Relaxed surfaces of Pd3Ta (P63/mmc)

Miller indices refer to the conventional cell with roughly a = 5.4 Å, c = 4.6 Å. A slab's termination, or an adsorbate's site, needn't be the most stable one. Unless it was free, the lattice is the bulk crystal's, which may come from another functional.

A (0001) slab (18 Pd and 6 Ta atoms), relaxed in LDA:
24
Lattice="5.4308 0 0 -2.7154 4.7032 0 0 0 26.3398" pbc="T T F"
Pd 1.375 0.794 7.479
Pd 4.055 0.794 7.479
Pd 2.715 3.115 7.479
Ta 0 3.135 7.625
Ta 2.715 1.568 9.657
Pd 0 1.575 9.758
Pd -1.351 3.915 9.758
Pd 1.351 3.915 9.758
Pd 1.372 0.792 12.023
Pd 4.058 0.792 12.023
Ta 0 3.135 12.045
Pd 2.715 3.119 12.023
Pd 0 1.585 14.317
Ta 2.715 1.568 14.295
Pd -1.343 3.911 14.317
Pd 1.343 3.911 14.317
Pd 1.364 0.788 16.581
Pd 4.066 0.788 16.581
Pd 2.715 3.128 16.581
Ta 0 3.135 16.683
Ta 2.715 1.568 18.715
Pd 0 1.588 18.86
Pd -1.34 3.909 18.86
Pd 1.34 3.909 18.86

A (10-10) slab (18 Pd and 6 Ta atoms), relaxed in LDA:
24
Lattice="4.5759 0 0 0 5.4308 0 0 0 27.4295" pbc="T T F"
Pd 1.144 1.344 7.488
Pd 1.144 4.087 7.488
Pd 3.432 2.715 8.171
Ta 3.432 0 8.298
Ta 1.144 2.715 9.686
Pd 1.144 0 9.838
Pd 3.432 1.371 10.564
Pd 3.432 4.059 10.564
Pd 1.144 1.375 12.155
Pd 1.144 4.056 12.155
Pd 3.432 0 12.937
Ta 3.432 2.715 12.964
Ta 1.144 0 14.466
Pd 1.144 2.715 14.493
Pd 3.432 1.341 15.274
Pd 3.432 4.09 15.274
Pd 1.144 1.344 16.865
Pd 1.144 4.087 16.865
Pd 3.432 2.715 17.592
Ta 3.432 0 17.743
Ta 1.144 2.715 19.132
Pd 1.144 0 19.259
Pd 3.432 1.372 19.942
Pd 3.432 4.059 19.942

A (30-31) slab (42 Pd and 14 Ta atoms), relaxed in LDA:
56
Lattice="5.4308 0 0 2.7154 14.511 0 0 0 24.5401" pbc="T T F"
Pd 1.359 2.346 7.523
Pd 4.071 2.346 7.523
Pd 5.431 14.401 7.504
Ta 5.431 0.099 7.7
Pd 2.715 12 8.134
Pd 4.072 9.523 8.164
Pd 6.789 9.523 8.164
Ta 5.431 11.74 8.318
Pd 2.715 4.284 8.892
Pd 1.352 6.701 8.865
Pd 4.079 6.701 8.865
Ta 5.431 4.289 9.011
Ta 2.715 1.623 9.639
Pd 4.084 13.714 9.741
Pd 6.777 13.714 9.741
Pd 5.431 1.602 9.798
Ta 5.431 8.606 10.209
Pd 2.715 8.644 10.361
Pd 4.076 11.064 10.427
Pd 6.786 11.064 10.427
Ta 2.715 5.98 10.98
Pd 5.431 5.921 11.135
Pd 1.374 3.516 11.165
Pd 4.057 3.516 11.165
Ta 5.431 12.942 11.948
Pd 1.376 0.843 11.994
Pd 4.054 0.843 11.994
Pd 2.715 12.945 11.958
Pd 4.054 7.815 12.546
Pd 6.807 7.815 12.546
Ta 2.715 10.227 12.592
Pd 5.431 10.224 12.582
Pd 5.431 2.736 13.405
Pd 1.374 5.142 13.375
Pd 4.057 5.142 13.375
Ta 2.715 2.677 13.561
Pd 4.07 12.105 14.113
Pd 6.791 12.105 14.113
Pd 2.715 0.013 14.179
Ta 5.431 0.052 14.331
Pd 5.431 7.056 14.742
Pd 4.062 9.455 14.799
Pd 6.799 9.455 14.799
Ta 2.715 7.035 14.901
Ta 5.431 4.369 15.529
Pd 2.715 4.373 15.649
Pd 1.352 1.957 15.675
Pd 4.079 1.957 15.675
Ta 2.715 11.429 16.222
Pd 5.431 11.169 16.406
Pd 4.074 13.646 16.376
Pd 6.788 13.646 16.376
Ta 5.431 8.559 16.84
Pd 1.359 6.311 17.018
Pd 4.071 6.311 17.018
Pd 2.715 8.768 17.036

A (20-21) slab (30 Pd and 10 Ta atoms), relaxed in LDA:
40
Lattice="5.4308 0 0 2.7154 10.2896 0 0 0 23.6258" pbc="T T F"
Pd 2.715 4.458 7.477
Pd 4.073 9.769 7.482
Pd 6.788 9.769 7.482
Ta 5.431 4.614 7.667
Pd 5.431 1.933 7.777
Pd 4.067 6.902 7.771
Pd 6.795 6.902 7.771
Ta 2.715 1.668 7.921
Ta 5.431 8.607 9.404
Pd 2.715 8.586 9.545
Pd 1.366 3.426 9.577
Pd 4.064 3.426 9.577
Ta 2.715 5.854 9.782
Pd 1.36 0.7 9.925
Pd 4.071 0.7 9.925
Pd 5.431 5.826 9.926
Pd 4.054 7.472 11.602
Pd 6.807 7.472 11.602
Ta 2.715 2.354 11.664
Pd 5.431 2.356 11.678
Pd 5.431 9.854 11.948
Pd 1.376 4.738 12.024
Pd 4.054 4.738 12.024
Ta 2.715 9.856 11.962
Pd 1.356 1.22 13.701
Pd 4.075 1.22 13.701
Pd 5.431 6.383 13.7
Ta 2.715 6.356 13.844
Pd 4.064 8.783 14.049
Pd 6.797 8.783 14.049
Pd 2.715 3.624 14.08
Ta 5.431 3.603 14.222
Ta 5.431 0.252 15.705
Pd 5.431 10.277 15.849
Pd 4.067 5.307 15.855
Pd 6.795 5.307 15.855
Ta 5.431 7.596 15.959
Pd 1.358 2.441 16.143
Pd 4.073 2.441 16.143
Pd 2.715 7.751 16.149
